Relaxed surfaces of ScAsS (P4/nmm)

Miller indices refer to the conventional cell with roughly a = 3.7 Å, c = 8.1 Å. A slab's termination, or an adsorbate's site, needn't be the most stable one. Unless it was free, the lattice is the bulk crystal's, which may come from another functional.

A (001) slab (4 As, 4 S and 4 Sc atoms), relaxed in r2SCAN:
12
Lattice="3.6777 0 0 0 3.6777 0 0 0 29.0381" pbc="T T F"
S 2.758 2.758 7.371
Sc 0.919 0.919 8.163
As 2.758 0.919 10.485
As 0.919 2.758 10.485
Sc 2.758 2.758 12.842
S 0.919 0.919 13.52
S 2.758 2.758 15.518
Sc 0.919 0.919 16.196
As 2.758 0.919 18.553
As 0.919 2.758 18.553
Sc 2.758 2.758 20.875
S 0.919 0.919 21.667

A (101) slab (10 As, 10 S and 10 Sc atoms), relaxed in r2SCAN:
30
Lattice="3.6777 0 0 0 8.867 0 0 0 30.788" pbc="T T F"
As 2.758 5.761 6.957
S 2.758 1.474 7.53
As 0.919 6.286 8.508
Sc 2.758 3.769 8.766
Sc 0.919 0.451 8.867
S 0.919 2.66 10.126
S 2.758 8.843 10.789
As 2.758 5.414 11.127
Sc 2.758 2.525 12.021
Sc 0.919 7.601 12.237
As 0.919 4.792 12.696
S 0.919 1.14 13.347
S 2.758 7.439 14.147
As 2.758 3.855 14.628
Sc 2.758 0.999 15.301
Sc 0.919 6.058 15.487
As 0.919 3.201 16.16
S 0.919 8.484 16.641
S 2.758 5.917 17.441
As 2.758 2.265 18.092
Sc 2.758 8.322 18.551
Sc 0.919 4.532 18.767
As 0.919 1.643 19.661
S 0.919 7.08 19.999
S 2.758 4.396 20.662
Sc 2.758 6.605 21.921
Sc 0.919 3.288 22.022
As 2.758 0.77 22.28
S 0.919 5.583 23.258
As 0.919 1.295 23.831

A (111) slab (10 As, 10 S and 10 Sc atoms), relaxed in r2SCAN:
30
Lattice="5.2011 0 0 2.6005 8.4771 0 0 0 25.8277" pbc="T T F"
S 2.601 2.409 7.589
Sc 5.201 1.799 7.849
As 4.002 7.637 7.925
As 6.4 7.637 7.925
S 5.201 4.298 8.287
Sc 2.601 4.857 8.577
Sc 2.601 0.968 9.946
S 5.201 1.63 10.274
As 3.832 6.86 10.312
As 6.57 6.86 10.312
S 2.601 3.558 10.752
Sc 5.201 4.228 10.922
Sc 5.201 0.198 12.45
S 2.601 0.883 12.605
As 3.992 6.084 12.914
As 6.41 6.084 12.914
S 5.201 2.807 13.222
Sc 2.601 3.493 13.378
Sc 5.201 7.94 14.905
S 5.201 0.132 15.076
As 3.832 5.307 15.515
As 6.57 5.307 15.515
S 2.601 2.061 15.554
Sc 5.201 2.722 15.882
Sc 2.601 7.311 17.251
S 5.201 7.869 17.541
As 4.002 4.53 17.902
As 6.4 4.53 17.902
Sc 2.601 1.892 17.979
S 5.201 1.282 18.239

A (110) slab (20 As, 20 S and 20 Sc atoms), relaxed in r2SCAN:
60
Lattice="8.0683 0 0 0 10.4021 0 0 0 27.9027" pbc="T T F"
As 0.084 1.179 7.496
As 0.042 9.183 7.521
S 2.939 5.195 8.692
S 5.073 2.636 8.761
S 5.082 7.74 8.77
S 3.167 10.384 8.796
Sc 5.781 10.387 8.915
Sc 2.512 2.522 8.971
Sc 2.519 7.858 8.991
Sc 5.459 5.187 9.082
As 0.066 1.352 9.946
As 8.063 3.827 9.906
As 8.062 6.551 9.973
As 0.072 9.04 9.995
Sc 2.316 5.191 11.333
S 3.058 2.59 11.408
Sc 5.736 2.57 11.384
S 3.066 7.796 11.423
Sc 5.751 7.829 11.387
Sc 2.402 10.392 11.354
S 5.085 10.395 11.409
S 5.006 5.195 11.455
As -0.001 3.938 12.485
As 0.005 6.46 12.496
As 0.005 1.223 12.68
As 0.003 9.15 12.712
Sc 2.326 2.607 13.928
S 3.017 5.206 13.935
Sc 2.316 7.801 13.934
S 3.04 10.399 13.948
S 5.028 2.603 13.955
Sc 5.752 5.202 13.969
S 5.051 7.797 13.968
Sc 5.743 10.396 13.974
As 8.063 1.378 15.223
As 8.066 3.853 15.191
As 8.063 6.543 15.406
As 0.001 9.065 15.418
S 3.062 7.808 16.447
Sc 2.332 0.03 16.518
S 5.01 0.011 16.494
S 2.984 2.607 16.494
Sc 5.666 2.611 16.548
Sc 2.317 5.174 16.516
S 5.003 5.207 16.479
Sc 5.753 7.812 16.57
As 7.997 3.963 17.908
As 0.006 6.452 17.93
As 8.003 1.249 17.957
As 0.005 9.176 17.997
Sc 2.609 7.816 18.821
Sc 5.556 0.079 18.932
Sc 5.55 5.145 18.911
Sc 2.287 2.616 18.988
S 4.902 2.618 19.107
S 2.986 5.263 19.133
S 2.996 10.367 19.142
S 5.129 7.808 19.211
As 7.984 1.422 20.407
As 8.026 3.82 20.382
